Relaxed surfaces of Zn7Mg5O12 (Pm)

Miller indices refer to the conventional cell with roughly a = 5.1 Å, b = 9.8 Å, c = 5.6 Å, beta = 90.0°. A slab's termination, or an adsorbate's site, needn't be the most stable one. Unless it was free, the lattice is the bulk crystal's, which may come from another functional.

A (001) slab (10 Mg, 24 O and 14 Zn atoms), relaxed in r2SCAN+rVV10 with the first 24 atoms held:
48
Lattice="5.15 0 0 0 9.7516 0 0 0 23.6684" pbc="T T F"
O 3.176 1.626 9.947
O 3.176 8.125 9.947
Mg 5.144 1.629 9.98
Zn 0.004 4.876 9.99
O 3.171 4.876 9.956
Mg 5.144 8.122 9.98
O 0.584 0 10.886
Zn 2.57 0 10.898
O 0.598 3.241 10.903
Zn 2.584 3.251 10.905
O 0.598 6.511 10.903
Zn 2.584 6.5 10.905
O 3.16 0 12.774
Zn 5.146 0 12.763
O 3.163 3.251 12.782
Zn 5.143 3.251 12.776
O 3.163 6.5 12.782
Zn 5.143 6.5 12.776
O 0.601 1.623 13.719
Mg 2.57 1.625 13.683
O 0.612 4.876 13.711
Mg 2.58 4.876 13.692
O 0.601 8.128 13.719
Mg 2.57 8.127 13.683
O 3.174 0 7.214
O 3.178 3.251 7.221
O 3.178 6.501 7.221
Zn 4.993 0 7.423
Zn 4.994 3.252 7.443
Zn 4.994 6.5 7.443
Mg 2.579 1.625 8.012
Mg 2.592 4.876 8.021
Mg 2.579 8.126 8.012
O 0.623 1.622 8.096
O 0.639 4.876 8.083
O 0.623 8.129 8.096
O 3.185 1.628 15.577
Mg 5.144 1.631 15.647
O 3.192 4.876 15.587
O 3.185 8.123 15.577
Mg 5.144 8.121 15.647
Zn 0.028 4.876 15.679
Zn 2.405 0 16.239
Zn 2.417 3.257 16.251
Zn 2.417 6.495 16.251
O 0.585 0 16.444
O 0.594 3.242 16.484
O 0.594 6.509 16.484

A (010) slab (10 Mg, 24 O and 14 Zn atoms), relaxed in r2SCAN+rVV10 with the first 24 atoms held:
48
Lattice="5.15 0 0 -0.0003 5.6035 0 0 0 32.1988" pbc="T T F"
O 0.584 1.852 12.036
Zn 2.57 1.863 12.036
O 3.16 3.74 12.036
Zn 5.146 3.729 12.036
O 3.176 0.913 13.662
Mg 5.144 0.946 13.665
Mg 2.57 4.649 13.66
O 0.601 4.684 13.659
O 0.598 1.869 15.277
Zn 2.584 1.871 15.287
O 3.163 3.748 15.287
Zn 5.143 3.742 15.287
O 3.171 0.922 16.912
Zn 0.004 0.956 16.912
O 0.612 4.676 16.912
Mg 2.58 4.658 16.912
O 0.598 1.869 18.546
Zn 2.584 1.871 18.536
O 3.163 3.748 18.536
Zn 5.143 3.742 18.536
O 3.176 0.913 20.161
Mg 5.144 0.946 20.158
Mg 2.57 4.649 20.163
O 0.601 4.684 20.164
O 0.609 4.642 7.141
O 3.177 0.929 7.157
Mg 2.496 4.758 7.238
Zn 5.018 0.74 7.408
Zn 2.582 1.869 8.742
Zn 5.143 3.718 8.739
O 0.599 1.856 8.799
O 3.158 3.748 8.754
O 3.166 0.918 10.405
Mg 5.139 0.936 10.428
Mg 2.567 4.643 10.405
O 0.589 4.666 10.4
O 0.588 1.842 21.794
Zn 2.57 1.88 21.769
Zn 5.146 3.715 21.77
O 3.163 3.754 21.797
Mg 0.005 0.91 23.445
O 3.194 0.934 23.398
O 0.619 4.663 23.399
Mg 2.579 4.688 23.448
Zn 2.474 2.059 24.813
Zn 5.048 3.539 24.815
O 0.639 1.837 25.013
O 3.213 3.762 25.016

A (011) slab (15 Mg, 36 O and 21 Zn atoms), relaxed in r2SCAN+rVV10 with the first 32 atoms held:
72
Lattice="5.15 0 0 -0.0003 11.2469 0 0 0 28.9321" pbc="T T F"
O 3.16 1.863 12.04
Zn 5.146 1.858 12.031
O 0.601 3.741 12.05
Mg 2.57 3.725 12.018
O 3.171 7.478 12.026
O 0.598 9.368 12.032
Zn 2.584 9.36 12.039
Zn 0.003 7.496 12.055
Mg 2.57 0.908 13.637
O 3.176 4.657 13.637
O 0.601 0.926 13.668
Mg 5.144 4.676 13.664
O 0.598 6.533 13.662
Zn 2.584 6.543 13.658
O 3.163 10.295 13.667
Zn 5.143 10.292 13.661
O 3.176 1.837 15.258
Mg 5.144 1.85 15.287
O 0.584 3.715 15.262
Zn 2.57 3.72 15.271
O 3.163 7.478 15.286
Zn 5.143 7.475 15.28
O 0.612 9.349 15.281
Mg 2.58 9.34 15.265
O 0.598 0.913 16.891
Zn 2.584 0.905 16.898
Zn 5.146 4.65 16.889
O 3.16 4.655 16.899
O 0.601 6.533 16.908
Mg 2.57 6.516 16.877
Zn 0.003 10.287 16.914
O 3.17 10.27 16.884
O 0.618 0.953 7.193
O 3.189 10.334 7.192
Mg 2.492 0.828 7.252
Zn 5.02 10.508 7.41
O 3.185 1.888 8.736
Mg 0.005 1.963 8.727
Mg 2.58 9.291 8.688
O 0.612 3.78 8.808
O 3.184 7.485 8.84
O 0.616 9.364 8.803
Zn 2.441 3.622 9.048
Zn 5.008 7.62 9.059
Zn 2.57 0.902 10.413
O 0.584 0.957 10.373
Zn 0.004 4.669 10.384
O 3.184 4.685 10.44
O 0.627 6.545 10.443
Mg 2.582 6.546 10.38
O 3.17 10.284 10.375
Mg 5.149 10.337 10.438
Zn 5.139 1.871 18.504
Mg 2.574 3.674 18.495
O 3.193 7.447 18.483
Mg 5.147 7.471 18.549
O 0.623 9.322 18.498
Zn 2.594 9.332 18.549
O 3.16 1.807 18.56
O 0.592 3.736 18.558
Zn 2.436 6.405 19.899
Zn 5.015 10.4 19.875
O 3.186 4.649 20.14
O 0.609 6.54 20.093
O 3.192 10.227 20.117
Mg 2.583 0.791 20.212
O 0.625 0.884 20.156
Mg 0 4.74 20.23
Zn 5.023 2.037 21.543
Zn 2.45 3.504 21.546
O 3.196 1.811 21.737
O 0.622 3.723 21.753

A (031) slab (20 Mg, 48 O and 28 Zn atoms), relaxed in r2SCAN+rVV10 with the first 48 atoms held:
96
Lattice="5.15 0 0 -0.001 19.4341 0 0 0 23.7144" pbc="T T F"
O 0.612 1.645 9.986
Mg 2.58 1.629 9.977
O 0.598 4.884 9.975
Zn 2.584 4.88 9.985
O 0.601 8.13 9.989
Mg 2.57 8.099 9.972
O 0.584 11.342 9.975
Zn 2.57 11.352 9.981
O 0.601 14.607 9.992
Mg 2.57 14.576 9.973
O 0.597 17.83 9.992
Zn 2.584 17.837 9.984
O 3.164 0.026 10.926
Zn 5.144 0.021 10.923
O 3.171 3.244 10.914
Zn 0.004 3.273 10.931
O 3.163 6.504 10.927
Zn 5.143 6.498 10.924
O 3.176 9.714 10.91
Mg 5.144 9.741 10.929
O 3.16 12.975 10.922
Zn 5.146 12.966 10.917
O 3.176 16.193 10.909
Mg 5.144 16.223 10.923
O 0.602 0.02 12.803
O 0.598 3.243 12.803
Zn 2.584 3.25 12.795
O 0.612 6.492 12.798
Mg 2.58 6.476 12.789
O 0.598 9.731 12.787
Zn 2.584 9.727 12.797
Mg 2.57 12.946 12.783
O 0.601 12.977 12.8
O 0.583 16.189 12.787
Zn 2.57 16.199 12.792
Mg 2.569 19.423 12.785
O 3.176 1.606 13.72
Mg 5.144 1.635 13.734
O 3.163 4.873 13.737
Zn 5.143 4.868 13.734
Zn 0.003 8.12 13.743
O 3.171 8.091 13.726
Zn 5.143 11.345 13.736
O 3.163 11.351 13.738
O 3.176 14.561 13.722
Mg 5.144 14.588 13.741
O 3.16 17.822 13.734
Zn 5.146 17.813 13.729
O 0.59 0.02 7.184
O 0.607 3.269 7.21
O 0.593 6.487 7.209
O 0.607 9.754 7.208
O 0.592 12.975 7.206
O 0.607 16.22 7.186
Mg 2.477 3.238 7.289
Mg 2.477 9.719 7.286
Mg 2.484 16.21 7.292
Zn 2.413 0.009 7.494
Zn 2.413 6.488 7.49
Zn 2.412 12.973 7.486
Zn 0.022 1.65 8.034
Zn 0.029 8.128 8.026
Zn 0.023 14.608 8.038
Zn 0.031 17.83 8.047
O 3.178 1.645 8.091
O 3.189 4.845 8.07
Mg 0.001 4.872 8.061
O 3.179 8.124 8.087
O 3.187 11.328 8.067
Mg 0.001 11.36 8.056
O 3.176 14.608 8.088
O 3.191 17.81 8.076
O 0.608 1.607 15.619
O 0.62 4.882 15.64
O 0.628 8.095 15.637
O 0.628 11.354 15.629
O 0.621 14.577 15.617
O 0.615 17.834 15.645
Zn 2.606 1.603 15.683
Mg 2.581 4.85 15.655
Zn 2.62 8.082 15.69
Mg 2.578 11.329 15.666
Zn 2.605 14.578 15.693
Mg 2.579 17.81 15.652
Zn 4.993 3.24 16.224
Zn 4.989 9.719 16.228
Zn 4.983 12.971 16.285
Zn 4.993 16.198 16.256
Mg 5.058 0.013 16.423
Mg 5.059 6.493 16.405
O 3.174 3.239 16.507
O 3.192 6.455 16.496
O 3.174 9.721 16.508
O 3.163 12.944 16.512
O 3.172 16.204 16.513
O 3.187 19.413 16.498

A (011) slab (15 Mg, 36 O and 21 Zn atoms), relaxed in r2SCAN+rVV10 with the first 24 atoms held:
72
Lattice="5.15 0 0 -0.0003 11.2469 0 0 0 27.3058" pbc="T T F"
O 3.16 1.863 12.04
Zn 5.146 1.858 12.031
O 0.601 3.741 12.05
Mg 2.57 3.725 12.018
O 3.171 7.478 12.026
O 0.598 9.368 12.032
Zn 2.584 9.36 12.039
Zn 0.003 7.496 12.055
Mg 2.57 0.908 13.637
O 3.176 4.657 13.637
O 0.601 0.926 13.668
Mg 5.144 4.676 13.664
O 0.598 6.533 13.662
Zn 2.584 6.543 13.658
O 3.163 10.295 13.667
Zn 5.143 10.292 13.661
O 3.176 1.837 15.258
Mg 5.144 1.85 15.287
O 0.584 3.715 15.262
Zn 2.57 3.72 15.271
O 3.163 7.478 15.286
Zn 5.143 7.475 15.28
O 0.612 9.349 15.281
Mg 2.58 9.34 15.265
Mg 2.507 0.862 7.248
O 0.625 0.979 7.206
O 3.182 4.621 7.168
O 0.61 6.59 7.168
O 3.191 10.35 7.197
Zn 5.01 4.899 7.439
Zn 2.444 6.333 7.4
Zn 5.032 10.521 7.402
Zn 5.136 7.534 8.747
Mg 2.571 9.349 8.712
Mg 0.001 1.914 8.778
O 3.18 1.864 8.779
Zn 2.577 3.725 8.792
O 0.601 3.77 8.819
O 3.161 7.479 8.785
O 0.605 9.387 8.808
O 0.582 0.937 10.4
Zn 2.57 0.912 10.415
O 3.16 4.689 10.425
O 0.599 6.578 10.408
Mg 2.573 6.557 10.418
O 3.167 10.272 10.388
Mg 5.142 10.311 10.439
Zn 5.137 4.705 10.454
O 0.597 0.911 16.894
Zn 2.582 0.886 16.884
O 3.158 4.649 16.897
Zn 5.144 4.667 16.88
O 0.592 6.55 16.917
Mg 2.566 6.517 16.867
O 3.168 10.257 16.895
Zn 5.144 10.286 16.889
O 3.166 1.819 18.525
Zn 5.147 1.852 18.533
O 0.601 3.719 18.52
Mg 2.572 3.673 18.507
O 3.179 7.444 18.498
O 0.608 9.342 18.515
Mg 5.145 7.486 18.58
Zn 2.586 9.318 18.577
Zn 2.453 6.308 19.895
Zn 5.027 10.499 19.871
Mg 2.488 0.783 20.01
Mg 5.069 4.732 20.033
O 3.186 4.591 20.102
O 0.612 6.485 20.103
O 3.192 10.282 20.127
O 0.608 0.96 20.154

A (001) slab (15 Mg, 36 O and 21 Zn atoms), relaxed in r2SCAN+rVV10 with the first 36 atoms held:
72
Lattice="5.15 0 0 0 9.7516 0 0 0 29.2719" pbc="T T F"
O 0.584 0 10.886
Zn 2.57 0 10.898
O 0.598 3.241 10.903
Zn 2.584 3.251 10.905
O 0.598 6.511 10.903
Zn 2.584 6.5 10.905
O 3.16 0 12.774
Zn 5.146 0 12.763
O 3.163 3.251 12.782
Zn 5.143 3.251 12.776
O 3.163 6.5 12.782
Zn 5.143 6.5 12.776
O 0.601 1.623 13.719
Mg 2.57 1.625 13.683
O 0.612 4.876 13.711
Mg 2.58 4.876 13.692
O 0.601 8.128 13.719
Mg 2.57 8.127 13.683
O 3.176 1.626 15.551
Mg 5.144 1.629 15.583
Zn 0.003 4.876 15.593
O 3.171 4.876 15.559
O 3.176 8.125 15.551
Mg 5.144 8.122 15.583
O 0.584 0 16.49
Zn 2.57 0 16.501
O 0.598 3.241 16.507
Zn 2.584 3.251 16.508
O 0.598 6.511 16.507
Zn 2.584 6.5 16.508
O 3.16 0 18.378
Zn 5.146 0 18.367
O 3.163 3.251 18.386
Zn 5.143 3.251 18.38
O 3.163 6.5 18.386
Zn 5.143 6.5 18.38
O 3.153 0 7.229
O 3.158 3.251 7.235
O 3.158 6.501 7.235
Zn 4.969 0 7.46
Zn 4.972 3.253 7.481
Zn 4.972 6.499 7.481
Mg 2.555 1.626 8.02
Mg 2.567 4.876 8.026
Mg 2.555 8.126 8.02
O 0.6 1.623 8.132
O 0.615 4.876 8.122
O 0.6 8.129 8.132
O 3.16 1.627 9.954
Mg 5.124 1.627 10.023
O 3.159 4.876 9.96
Zn 5.124 4.876 10.04
O 3.16 8.125 9.954
Mg 5.124 8.124 10.023
Mg 2.545 1.625 19.244
Mg 2.545 8.126 19.244
O 0.58 1.624 19.323
O 0.597 4.876 19.304
Mg 2.561 4.876 19.253
O 0.58 8.128 19.323
O 3.155 1.628 21.145
O 3.155 8.124 21.145
Mg 5.112 1.63 21.248
O 3.165 4.876 21.154
Mg 5.112 8.122 21.248
Zn 5.147 4.876 21.276
Zn 2.375 0 21.808
Zn 2.387 3.257 21.817
Zn 2.387 6.495 21.817
O 0.558 0 22.039
O 0.566 3.244 22.074
O 0.566 6.508 22.074
